Relaxed surfaces of Ca3SnO (R-3m)

Miller indices refer to the conventional cell with roughly a = 6.8 Å, c = 25.5 Å. A slab's termination, or an adsorbate's site, needn't be the most stable one. Unless it was free, the lattice is the bulk crystal's, which may come from another functional.

A (10-14) slab (27 Ca, 9 O and 9 Sn atoms), relaxed in r2SCAN with the first 17 atoms held:
45
Lattice="6.8388 0 0 0 11.5663 0 0 0 28.0022" pbc="T T F"
Ca 1.638 8.866 11.837
Ca 5.201 8.866 11.837
O 0 7.122 12.173
Ca 1.71 5.501 12.336
Ca 5.129 5.501 12.336
O 3.419 3.88 12.5
Ca 1.782 2.136 12.836
Ca 5.057 2.136 12.836
Sn 0 10.969 13.982
Ca 3.419 10.973 14.092
O 3.419 1.74 14.5
Ca 0 7.523 14.5
Sn 3.419 7.523 14.5
Ca 3.419 4.073 14.908
Sn 0 4.077 15.018
Ca 1.782 1.343 16.165
Ca 5.057 1.343 16.165
Ca 4.413 4.915 7.519
Ca 1.682 1.682 8.037
O 3.508 3.015 7.957
Ca 5.116 1.475 8.169
O 0.042 11.509 8.29
Ca 5.262 9.699 8.514
Ca 1.649 9.799 8.505
Sn 3.453 7.035 9.655
Ca 0.072 6.824 9.765
O 0.034 9.226 10.081
Sn 6.775 3.491 10.163
Ca 3.328 3.558 10.186
Ca 0.037 0.046 10.621
Sn 3.426 0.029 10.613
O 3.419 11.166 16.481
Ca 1.732 9.504 16.701
Ca 5.125 9.551 16.678
O 6.834 7.865 16.873
Ca 5.185 6.158 17.078
Ca 1.536 6.074 17.466
Sn 3.394 3.375 18.202
Sn 6.833 0.016 18.591
Ca 6.824 3.35 18.668
Ca 3.418 0.008 18.908
O 6.466 5.673 18.941
Sn 3.395 8.192 19.165
Ca 6.767 8.175 19.286
Ca 4.548 5.509 20.153

A (10-14) slab (27 Ca, 9 O and 9 Sn atoms), relaxed in r2SCAN:
45
Lattice="6.8388 0 0 0 11.5663 0 0 0 28.0022" pbc="T T F"
Ca 1.107 9.656 7.623
O 0.168 7.772 7.771
Ca 5.262 6.401 8.09
Ca 1.701 6.206 8.225
Sn 3.434 3.57 9.153
Ca 6.826 3.217 9.252
Ca 3.578 0.183 9.602
O 6.814 5.708 9.641
Sn 0.063 11.538 9.862
Sn 3.38 8.21 10.088
Ca 6.76 8.163 10.154
Ca 5.19 5.324 11.292
Ca 1.595 5.356 11.35
O 0.017 3.615 11.673
Ca 1.772 2.034 11.843
Ca 5.185 2.008 11.912
O 3.472 0.423 11.995
Ca 1.82 10.25 12.299
Ca 5.081 10.253 12.345
Sn 0.005 7.476 13.452
Ca 3.429 7.502 13.568
Ca 0.015 4.044 14.001
Sn 3.433 4.044 14.001
O 3.434 9.827 14.001
Ca 3.429 0.585 14.434
Sn 0.005 0.611 14.55
Ca 1.82 9.404 15.703
Ca 5.081 9.401 15.658
O 3.472 7.664 16.008
Ca 5.185 6.079 16.09
Ca 1.772 6.053 16.159
O 0.017 4.472 16.33
Ca 1.595 2.731 16.652
Ca 5.19 2.763 16.71
Ca 6.76 11.49 17.848
Sn 3.38 11.443 17.914
Sn 0.063 8.115 18.14
O 6.814 2.379 18.361
Ca 3.578 7.904 18.4
Sn 3.434 4.517 18.849
Ca 6.826 4.87 18.75
Ca 1.701 1.881 19.777
Ca 5.262 1.686 19.912
O 0.168 0.315 20.231
Ca 1.107 9.997 20.379

A (10-14) slab (27 Ca, 9 O and 9 Sn atoms), relaxed in r2SCAN with the first 18 atoms held:
45
Lattice="6.8388 0 0 0 11.5663 0 0 0 27.6668" pbc="T T F"
Ca 1.782 1.343 11.502
Ca 5.057 1.343 11.502
O 3.419 11.165 11.837
Ca 1.71 9.545 12.001
Ca 5.129 9.545 12.001
O 0 7.924 12.165
Ca 1.638 6.18 12.5
Ca 5.201 6.18 12.5
Sn 3.419 3.446 13.647
Ca 0 3.45 13.757
Sn 0 0 14.165
Ca 3.419 0 14.165
O 0 5.783 14.165
Ca 0 8.116 14.573
Sn 3.419 8.12 14.683
Ca 1.638 5.386 15.829
Ca 5.201 5.386 15.829
O 0 3.643 16.165
O 0 6.761 7.699
Ca 1.755 5.662 7.917
Ca 5.084 5.662 7.917
O 3.419 3.909 7.969
Ca 1.798 2.222 8.3
Ca 5.041 2.222 8.3
Sn 0 11.217 9.322
Ca 3.419 10.777 9.429
Ca 0 7.951 9.509
O 3.419 1.681 9.782
Sn 3.419 7.48 10
Sn 0 4.023 10.323
Ca 3.419 4.093 10.347
Ca 1.699 2.04 16.318
Ca 5.139 2.04 16.318
O 3.419 0.372 16.561
Ca 1.812 10.221 16.827
Ca 5.027 10.221 16.827
Sn 0 7.557 18.031
Ca 3.419 7.273 18.116
Sn 3.419 4.083 18.22
Ca 0 4.055 18.619
O 3.419 9.647 18.683
Sn 0 0.54 18.983
Ca 3.419 1.032 18.966
Ca 1.655 9.562 19.992
Ca 5.184 9.562 19.992

A (10-11) slab (36 Ca, 12 O and 12 Sn atoms), relaxed in r2SCAN:
60
Lattice="6.8388 0 0 0 17.3572 0 0 0 26.5546" pbc="T T F"
Ca 3.419 0.464 7.526
Sn 0 17.269 7.722
Ca 0 2.966 8.73
Sn 3.419 3.408 8.887
Sn 0 11.942 8.929
Ca 3.419 11.852 8.866
Ca 1.691 14.928 9.11
Ca 5.147 14.928 9.11
Ca 1.635 6.17 9.293
Ca 5.204 6.17 9.293
O 3.419 16.569 9.66
O 0 7.754 9.906
O 0 4.969 10.348
O 3.419 13.706 10.254
Ca 1.695 0.635 10.436
Ca 5.144 0.635 10.436
Ca 1.596 9.384 10.384
Ca 5.243 9.384 10.384
O 3.419 10.815 10.963
O 0 2.138 11.101
Ca 1.621 3.773 11.601
Ca 5.218 3.773 11.601
Ca 1.77 12.547 11.608
Ca 5.068 12.547 11.608
Ca 3.419 15.501 11.857
Ca 0 6.817 12.002
Sn 3.419 6.824 11.976
Sn 0 15.449 12.065
Ca 3.419 10.038 13.222
Ca 0 1.335 13.332
Sn 3.419 1.343 13.28
Sn 0 10.03 13.274
Sn 3.419 13.282 14.49
Sn 0 4.549 14.579
Ca 3.419 4.556 14.552
Ca 0 13.23 14.697
Ca 1.649 16.184 14.946
Ca 5.19 16.184 14.946
Ca 1.799 7.6 14.953
Ca 5.04 7.6 14.953
O 3.419 9.235 15.453
O 0 0.558 15.592
Ca 1.725 10.738 16.119
Ca 5.114 10.738 16.119
Ca 1.823 1.99 16.17
Ca 5.015 1.99 16.17
O 3.419 6.404 16.207
O 0 15.025 16.3
O 3.419 3.619 16.648
O 0 12.161 16.894
Ca 1.784 5.203 17.261
Ca 5.054 5.203 17.261
Ca 1.728 13.802 17.445
Ca 5.111 13.802 17.445
Sn 3.419 16.789 17.626
Sn 0 7.965 17.667
Ca 0 16.878 17.688
Ca 3.419 8.407 17.825
Sn 3.419 11.461 18.832
Ca 0 10.909 19.028

A (11-20) slab (27 Ca, 9 O and 9 Sn atoms), relaxed in r2SCAN:
45
Lattice="9.3279 0 0 4.3141 10.7316 0 0 0 25.4224" pbc="T T F"
Ca 9.891 5.2 7.84
Ca 10.715 10.501 7.915
Ca 5.254 7.662 7.961
Sn 11.674 7.807 9.151
O 4.757 0.005 9.342
Ca 0.148 0.162 9.304
O 7.344 1.128 9.344
Ca 5.194 2.404 9.323
Sn 6.944 5.433 9.298
Ca 8.356 8.512 9.335
O 6.154 9.283 9.272
Sn 1.876 2.977 9.438
Ca 3.017 0.35 10.807
Ca 8.171 2.745 10.847
Ca 3.816 5.161 10.968
Ca 10.71 10.542 11.01
Ca 9.75 5.701 11.14
Ca 5.605 8.119 11.126
Sn 0.011 0.003 12.711
Sn 5.098 2.441 12.711
Ca 1.681 3.098 12.711
O 8.832 4.178 12.711
Ca 6.773 5.302 12.711
O 11.482 5.478 12.711
O 4.775 6.637 12.711
Ca 11.979 7.727 12.711
Sn 8.582 8.445 12.711
Ca 9.75 5.701 14.282
Ca 5.605 8.119 14.297
Ca 10.71 10.542 14.413
Ca 3.816 5.161 14.454
Ca 3.017 0.35 14.615
Ca 8.171 2.745 14.575
Sn 1.876 2.977 15.985
O 4.757 0.005 16.081
Ca 0.148 0.162 16.119
O 7.344 1.128 16.078
Ca 5.194 2.404 16.1
Sn 6.944 5.433 16.125
Ca 8.356 8.512 16.087
O 6.154 9.283 16.151
Sn 11.674 7.807 16.271
Ca 5.254 7.662 17.462
Ca 10.715 10.501 17.507
Ca 9.891 5.2 17.582

A (20-25) slab (45 Ca, 15 O and 15 Sn atoms), relaxed in r2SCAN with the first 25 atoms held:
75
Lattice="6.8388 0 0 -3.4194 19.5734 0 0 0 26.8921" pbc="T T F"
Ca 0 8.293 11.346
Sn 3.419 8.293 11.346
Ca -1.71 18.08 11.346
Ca 1.71 18.08 11.346
O 3.419 0.124 11.544
Ca 1.782 1.898 11.603
Ca 5.057 1.898 11.603
Sn 0 11.769 11.602
Ca 3.419 11.748 11.711
O 3.419 13.933 12.624
Ca 3.419 16.119 13.538
Ca 1.638 6.395 13.646
Ca 5.201 6.395 13.646
Sn 0 16.098 13.646
O 0 8.17 13.704
Sn 0 0 13.903
Ca 3.419 0 13.903
Ca -1.71 9.787 13.903
Ca 1.71 9.787 13.903
O 3.419 11.404 14.102
Sn 3.419 3.475 14.159
Ca -1.782 13.178 14.16
Ca 1.782 13.178 14.16
Ca 0 3.455 14.268
O 0 5.64 15.181
O 0 11.37 7.82
Ca 0 13.467 7.844
Ca 1.781 3.457 8.628
Ca 5.058 3.457 8.628
O 3.419 5.235 8.719
Sn 3.419 13.15 8.67
Ca 3.419 16.599 8.675
Ca 1.697 6.851 8.898
Ca 5.142 6.851 8.898
Ca -1.541 10.419 8.861
Ca 1.541 10.419 8.861
Sn 0 16.562 8.996
Ca 3.419 0.25 9.096
Sn 0 0.664 9.1
O 0 8.375 9.063
O 3.419 2.651 9.994
Sn 0 4.843 11.035
Ca 3.419 4.853 11.033
Ca -1.781 14.675 11.042
Ca 1.781 14.675 11.042
O 3.419 16.489 11.134
Ca 0 7.804 16.059
Sn 3.419 7.833 16.124
Ca -1.618 17.717 16.24
Ca 1.618 17.717 16.24
O 0 19.448 16.288
Ca 3.419 11.22 16.435
Ca 1.703 1.525 16.471
Ca 5.136 1.525 16.471
Sn 0 11.247 16.548
O 0 3.122 16.712
Ca 1.636 4.907 16.793
Ca 5.203 4.907 16.793
Ca 0 14.725 16.791
Sn 3.419 14.676 16.793
O 0 16.912 17.837
Ca 1.791 9.26 18.644
Ca 5.047 9.26 18.644
Sn 3.419 18.927 18.729
Ca 0 19.348 18.744
Sn 3.419 2.991 18.805
O 3.419 10.994 18.753
Ca -1.723 12.724 18.972
Ca 1.723 12.724 18.972
O 0 14.306 19.094
Ca 0 2.89 19.163
Ca -1.651 16.109 19.195
Ca 1.651 16.109 19.195
Sn 0 6.637 19.26
Ca 3.419 5.798 19.927

A (01-18) slab (36 Ca, 12 O and 12 Sn atoms), relaxed in r2SCAN:
60
Lattice="6.8388 0 0 0 17.9124 0 0 0 26.197" pbc="T T F"
Ca 1.148 2.449 7.839
Ca 3.451 13.653 7.9
Ca 1.642 7.409 8.308
Ca 5.263 7.427 8.298
Sn 0.023 13.039 8.415
Ca 3.434 17.772 8.687
O 3.44 15.54 8.889
O 3.052 2.233 9.029
O 0.036 8.792 8.965
Sn 6.829 17.861 9.121
Ca 3.454 4.438 9.412
Sn 0.026 4.905 9.516
Ca 1.586 10.557 9.677
Ca 5.312 10.563 9.696
Ca 1.701 15.296 10.259
Ca 5.176 15.299 10.275
Ca 5.058 2.094 10.696
Sn 3.458 7.933 10.91
Ca 1.814 2.068 10.977
Ca 0.033 7.997 11.153
O 0.04 10.346 11.491
O 3.481 3.692 11.572
Ca 0.048 12.729 11.769
Sn 3.46 12.668 11.782
O 0.043 15.027 12.063
Ca 1.841 5.2 12.445
Ca 5.11 5.169 12.448
Ca 0.053 17.405 12.397
Sn 3.463 17.493 12.453
Ca 1.757 10.075 13.09
Ca 5.176 10.084 13.107
Sn 0.044 2.666 13.744
Ca 1.691 14.99 13.75
Ca 3.472 2.754 13.8
Ca 5.261 14.959 13.752
O 3.463 5.132 14.134
Ca 3.467 7.43 14.428
Sn 0.041 7.491 14.415
O 0.062 16.467 14.625
O 3.459 9.813 14.706
Ca 3.452 12.162 15.044
Ca 5.234 0.178 15.22
Sn 0.039 12.226 15.287
Ca 1.639 0.153 15.501
Ca 1.756 4.86 15.922
Ca 5.121 4.863 15.938
Ca 1.893 9.596 16.501
Ca 5.005 9.602 16.521
Sn 3.446 15.254 16.681
Ca 0.034 15.721 16.785
Sn 3.409 2.298 17.076
O 6.471 0.014 17.168
O 3.455 11.367 17.232
O 0.021 4.619 17.308
Ca 0.015 2.387 17.511
Sn 3.442 7.12 17.782
Ca 1.844 12.732 17.899
Ca 5.061 12.75 17.889
Ca 0.031 6.506 18.297
Ca 4.567 17.71 18.358

A (10-17) slab (36 Ca, 12 O and 12 Sn atoms), relaxed in r2SCAN with the first 23 atoms held:
60
Lattice="6.8388 0 0 -3.4194 16.1986 0 0 0 27.3796" pbc="T T F"
O 0 5.085 11.719
Ca 3.419 14.024 12.08
Sn 0 14.057 12.185
Ca 1.71 3.567 12.31
Ca 5.129 3.567 12.31
O 3.419 11.666 12.31
Sn 0 9.276 12.435
Ca 3.419 9.309 12.54
O 3.419 2.049 12.901
Ca 1.782 0.458 13.69
Ca 5.057 0.458 13.69
Ca 0 6.093 13.855
Sn 3.419 6.093 13.855
Ca -1.782 11.729 14.02
Ca 1.782 11.729 14.02
O 3.419 10.138 14.809
Ca 3.419 2.878 15.17
Sn 0 2.911 15.275
O 3.419 0.52 15.4
Ca -1.71 8.62 15.4
Ca 1.71 8.62 15.4
Sn 3.419 14.328 15.525
Ca 0 14.362 15.63
Ca 3.42 11.739 7.666
Ca 2.309 6.527 7.877
Sn 0.005 12.121 7.857
Ca 1.82 1.61 8.06
Ca 5.054 1.594 8.057
O 3.429 0.164 8.677
Ca -0.017 8.964 8.769
O 0.4 6.671 9.124
Ca -1.635 14.575 9.111
Ca 1.637 14.57 9.115
Sn 3.459 8.995 9.27
Sn 3.459 4.059 9.399
Ca 0.024 4.446 9.429
O 3.422 13.164 9.708
Ca -1.759 11.563 10.601
Ca 1.768 11.559 10.603
Sn 0.007 0.992 10.712
Ca 5.234 6.745 10.805
Ca 3.424 0.932 10.856
Ca 1.664 6.772 11.063
O -0.026 7.126 15.984
Ca 1.618 5.509 16.904
Ca 5.142 5.493 16.872
Ca 3.545 11.075 16.917
Sn 0.084 11.159 16.945
Ca 1.858 0.571 17.181
Ca 4.96 0.652 17.156
O -0.032 15.017 17.809
Sn 3.361 8.025 18.226
Ca 1.733 13.61 18.242
O -0.055 5.555 18.374
Ca -0.09 7.793 18.356
Ca -1.637 13.436 18.447
Sn 3.377 3.099 18.512
O 3.346 12.26 18.934
Ca -0.038 3.607 19.173
Ca 2.374 10.516 19.753

A (11-26) slab (36 Ca, 12 O and 12 Sn atoms), relaxed in r2SCAN with the first 22 atoms held:
60
Lattice="11.5663 0 0 -4.0435 11.1336 0 0 0 25.5403" pbc="T T F"
Ca 2.886 2.054 10.92
Ca 0.779 7.59 11.032
Ca 5.615 4.051 11.441
O -0.965 5.951 11.359
Sn 3.512 9.677 11.396
Ca 8.98 4.312 11.873
Ca 6.958 9.878 11.873
Ca 0.779 4.572 12.305
O 7.359 2.673 12.387
Sn -1.162 10.08 12.35
Ca 5.615 1.034 12.714
Ca 3.508 6.569 12.826
Ca 8.98 1.161 13.202
O 1.175 6.728 13.202
Sn 6.958 6.728 13.202
Ca -1.158 6.886 13.578
Ca 0.779 1.289 13.69
O 6.558 10.783 14.017
Sn 3.512 3.376 14.054
Ca 1.572 8.884 14.099
Ca 6.958 3.577 14.531
Ca 4.937 9.144 14.531
Ca 7.365 7.698 7.566
Ca 2.886 7.803 7.926
O 5.109 8.24 7.95
Sn -0.537 8.264 8.032
Ca 1.426 2.603 8.123
Ca 4.816 3.032 8.467
O 3.008 1.289 8.772
Sn 7.499 4.828 8.944
Ca 5.538 10.204 8.853
Ca -0.788 5.201 9.128
Ca -2.478 10.521 9.217
Ca 0.712 10.902 9.525
Sn 2.758 5.13 9.724
O 7.324 8.957 9.659
Ca 5.461 7.226 9.98
Ca 7.635 1.858 10.194
Sn -0.551 1.857 10.495
O 5.262 1.915 10.459
Ca -2.641 7.467 10.589
Ca -3.224 9.359 14.94
Sn -1.156 3.705 15.068
O 3.317 7.521 15.146
Ca 1.505 5.965 15.399
Ca 3.583 0.224 15.522
Sn 6.959 0.498 15.745
O 1.158 0.382 15.881
Ca 5.144 6.089 15.981
Ca 10.391 0.377 16.204
Sn -0.438 8.235 16.56
Ca 1.55 2.497 16.671
O 6.732 4.338 16.722
Ca 8.442 6.25 16.66
Ca 4.942 2.635 17.177
Ca 2.959 8.789 17.195
Ca 8.303 2.916 17.33
O 3.195 1.336 17.533
Sn 6.355 8.644 17.51
Ca -2.151 10.548 17.971

A (20-25) slab (90 Ca, 30 O and 30 Sn atoms), relaxed in r2SCAN:
150
Lattice="13.6776 0 0 -3.4194 19.5734 0 0 0 27.8057" pbc="T T F"
Ca -0.363 13.562 7.698
O -0.048 11.494 7.783
Ca 6.88 13.838 7.869
Ca 1.791 3.47 8.613
Ca 5.067 3.45 8.604
Ca 8.605 3.464 8.604
Ca 11.886 3.464 8.617
Sn 3.743 13.038 8.65
Sn 10.04 13.038 8.611
O 3.421 5.268 8.695
O 10.249 5.265 8.699
Ca 3.483 16.606 8.661
Ca 10.215 16.628 8.653
Ca -1.555 10.443 8.798
Ca 1.542 10.613 8.813
Ca 5.145 6.842 8.866
Ca 1.695 6.925 8.912
Ca 8.537 6.866 8.851
Ca 11.979 6.89 8.926
Ca 3.423 0.199 9.043
O -0.021 8.462 9.027
Sn 0.004 16.507 8.986
Sn 6.844 16.632 9.043
Ca 10.252 0.241 9.071
Sn 6.836 0.643 9.073
Sn 0.002 0.659 9.066
O 6.839 8.582 9.063
Ca 5.211 10.298 9.23
Ca 8.449 10.342 9.223
O 3.424 2.653 9.961
O 10.249 2.655 9.96
Ca 3.426 4.845 11.006
Sn 0 4.887 10.96
Sn 6.837 4.885 10.988
Ca 10.237 4.856 11.009
Ca -1.784 14.649 11.002
Ca 1.793 14.611 10.966
Ca 8.604 14.668 11.05
Ca 5.097 14.668 11.098
O 3.427 16.438 11.121
O 10.257 16.456 11.114
Sn 3.432 8.327 11.249
Sn 10.241 8.333 11.263
Ca 0.011 8.522 11.306
Ca -1.707 18.033 11.318
Ca 1.707 18.016 11.316
Ca 5.119 18.059 11.347
Ca 8.557 18.065 11.34
Ca 6.841 8.339 11.388
O 3.42 0.104 11.504
O 10.257 0.138 11.536
Ca 1.804 1.846 11.556
Ca 5.039 1.84 11.556
Ca 8.634 1.866 11.57
Ca 11.875 1.871 11.574
Ca 10.313 11.763 11.719
Sn 6.827 11.72 11.771
Sn 0.005 11.779 11.77
Ca 3.385 11.756 11.753
O 3.421 13.929 12.703
O 10.261 13.949 12.667
Ca 3.393 16.108 13.496
Ca 10.269 16.128 13.494
Ca 1.63 6.404 13.613
Ca 12.063 6.427 13.599
Ca 5.198 6.366 13.655
Ca 8.472 6.388 13.666
O 0.004 8.194 13.66
O 6.835 8.162 13.697
Sn -0.001 16.087 13.725
Sn 6.836 16.076 13.737
Sn 0.007 0.004 13.899
Ca 3.419 0 13.903
Ca 10.258 0 13.903
Ca -1.695 9.807 13.901
Ca 1.71 9.787 13.903
Ca 5.115 9.766 13.905
Ca 8.548 9.787 13.903
Sn 3.413 19.57 13.907
Sn 3.42 3.486 14.08
Sn 10.261 3.497 14.069
O 3.415 11.38 14.146
O 10.262 11.412 14.109
Ca 8.625 13.185 14.139
Ca 5.034 13.147 14.207
Ca -1.779 13.207 14.151
Ca 1.789 13.169 14.193
Ca 6.828 3.446 14.312
Ca 0.026 3.466 14.309
O -0.001 5.644 15.103
O 6.836 5.624 15.138
Sn 3.414 7.794 16.036
Sn 10.27 7.853 16.035
Ca 0.034 7.817 16.052
Ca 6.784 7.81 16.087
Ca -1.62 17.734 16.25
Ca 1.615 17.727 16.25
Ca 5.222 17.702 16.232
Ca 8.463 17.707 16.236
O 6.84 19.436 16.27
O 0 19.469 16.302
Ca 10.256 11.234 16.417
Ca 5.126 1.541 16.487
Ca 8.54 1.508 16.465
Ca 11.978 1.514 16.458
Ca 1.712 1.557 16.49
Ca 3.408 11.052 16.5
Sn 6.855 11.241 16.542
Sn -0.012 11.246 16.557
O -0.008 3.135 16.685
O 6.84 3.117 16.692
Ca 12 4.905 16.707
Ca 5.204 4.925 16.804
Ca 8.493 4.905 16.756
Ca 1.626 4.963 16.84
Ca -0.007 14.728 16.8
Sn 3.42 14.687 16.845
Ca 6.86 14.718 16.797
Sn 10.26 14.688 16.818
O -0.004 16.92 17.845
O 6.848 16.919 17.845
Ca 8.648 9.232 18.583
Ca 11.886 9.276 18.576
O 10.258 10.992 18.743
Sn 3.417 18.914 18.74
Sn 10.261 18.93 18.733
Ca 6.845 19.333 18.735
Sn 10.253 2.942 18.762
Sn 3.415 3.066 18.82
O 3.441 11.111 18.779
Ca -0.004 19.375 18.763
Ca 1.724 12.648 18.894
Ca -1.726 12.732 18.939
Ca 5.118 12.683 18.88
Ca 1.877 8.96 18.993
Ca 4.974 9.13 19.007
Ca 8.56 12.708 18.955
Ca -0.063 2.967 19.145
O -0.002 14.305 19.11
O 6.848 14.308 19.107
Ca 6.882 2.945 19.153
Sn -0.324 6.535 19.156
Sn 7.057 6.535 19.194
Ca -1.648 16.123 19.202
Ca 1.628 16.103 19.192
Ca 5.211 16.109 19.188
Ca 8.492 16.11 19.202
Ca 10.217 5.735 19.937
O 3.467 8.079 20.023
Ca 3.782 6.011 20.107
